Relaxed structures: Fm-3m KCl(110) on I-42d ZnSnSb2(110)

2 cells of KCl(110) on 1 of ZnSnSb2(110), with [1-12] along [1-11]; the film is strained by +1.1% and +0.8% in the plane and −0.5% along its normal. The learned potential PET-MAD placed the film on the substrate, for up to three pairs of terminations. DFT then relaxed up to 6 Å on each side of the interface, with the rest of the substrate held and the rest of the film rigid, and the same atoms of each slab alone.

The interface (18 Cl, 18 K, 20 Sb, 10 Sn and 10 Zn atoms), relaxed in r2SCAN+rVV10:
76
Lattice="7.7172 0 0 -2.595 7.2678 0 0 0 53.76" pbc="T T F"
Sb 3.665 2.76 6.836
Sb -1.461 6.548 6.795
Zn 3.426 0.208 7.597
Sn 6.096 3.931 7.59
Zn -2.51 7.201 9.143
Sb 2.646 6.464 9.182
Sn 2.552 3.642 9.279
Sb -0.058 2.574 9.442
Sb -1.382 6.269 11.373
Sn 3.859 0 11.51
Zn -1.298 3.634 11.51
Sb 3.919 2.823 11.629
Sb 0.06 2.823 13.614
Sn 0 0 13.733
Zn 2.561 3.634 13.733
Sb 2.484 6.262 13.852
Sb 3.782 2.628 15.837
Zn 3.859 0 15.956
Sn -1.298 3.634 15.956
Sb -1.238 6.457 16.075
Sb 2.621 6.457 18.059
Zn 0 0 18.178
Sn 2.561 3.634 18.178
Sb -0.077 2.628 18.297
Sb -1.375 6.262 20.282
Sn 3.859 0 20.401
Zn -1.298 3.634 20.401
Sb 3.919 2.823 20.52
Sb 0.069 2.801 22.469
Zn 2.561 3.631 22.625
Sn -2.577 7.247 22.64
Sb 2.49 6.264 22.73
Sb 3.845 2.551 24.687
Sn -1.275 3.643 24.779
Zn 1.322 7.178 24.871
Sb -1.218 6.452 24.983
Zn 7.476 0.061 26.847
Sn 2.434 3.811 26.755
Sb -0.118 2.704 27.136
Sb 2.41 6.537 27.133
Cl 3.105 3.187 29.321
Cl -2.097 6.927 29.394
K 0.357 5.178 29.592
K 5.622 1.449 29.676
K 4.297 5.116 31.539
K 1.732 1.466 31.578
Cl -0.832 3.302 31.748
Cl 1.715 6.912 31.764
Cl 3.029 3.287 33.802
Cl -2.138 6.916 33.815
K 5.603 1.47 33.884
K 0.444 5.1 33.886
K 1.746 1.466 36.037
Cl -0.832 3.283 36.037
K 4.307 5.1 36.037
Cl 1.729 6.917 36.037
K 5.604 1.466 38.232
Cl 3.026 3.283 38.232
K 0.448 5.1 38.232
Cl -2.13 6.917 38.232
K 1.746 1.466 40.428
Cl -0.832 3.283 40.428
K 4.307 5.1 40.428
Cl 1.729 6.917 40.428
K 5.604 1.466 42.623
Cl 3.026 3.283 42.623
K 0.448 5.1 42.623
Cl -2.13 6.917 42.623
Cl -0.83 3.282 44.847
Cl 1.732 6.915 44.847
K 1.752 1.467 44.856
K 4.313 5.101 44.856
K 5.606 1.461 46.912
K 0.45 5.095 46.912
Cl 3.035 3.283 46.965
Cl -2.121 6.917 46.965

The strained slab of Fm-3m KCl(110) alone (18 Cl and 18 K atoms), relaxed in r2SCAN+rVV10:
36
Lattice="7.7172 0 0 -2.595 7.2678 0 0 0 30.72" pbc="T T F"
Cl 3.031 3.281 6.626
Cl -2.121 6.912 6.629
K 5.605 1.461 6.696
K 0.441 5.101 6.693
K 1.756 1.463 8.734
K 4.316 5.094 8.734
Cl -0.826 3.276 8.767
Cl 1.735 6.909 8.766
K 5.611 1.46 10.99
Cl 3.034 3.277 10.977
K 0.456 5.092 10.993
Cl -2.124 6.913 10.977
K 1.752 1.46 13.166
Cl -0.827 3.277 13.166
K 4.313 5.093 13.166
Cl 1.735 6.91 13.166
K 5.61 1.46 15.362
Cl 3.032 3.277 15.362
K 0.454 5.093 15.362
Cl -2.124 6.91 15.362
K 1.752 1.46 17.557
Cl -0.827 3.277 17.557
K 4.313 5.093 17.557
Cl 1.735 6.91 17.557
K 5.61 1.46 19.753
Cl 3.032 3.277 19.753
K 0.454 5.093 19.753
Cl -2.124 6.91 19.753
K 1.758 1.461 21.985
Cl -0.824 3.275 21.976
K 4.319 5.095 21.985
Cl 1.737 6.909 21.976
K 5.612 1.455 24.042
K 0.456 5.089 24.042
Cl 3.041 3.277 24.094
Cl -2.115 6.911 24.094
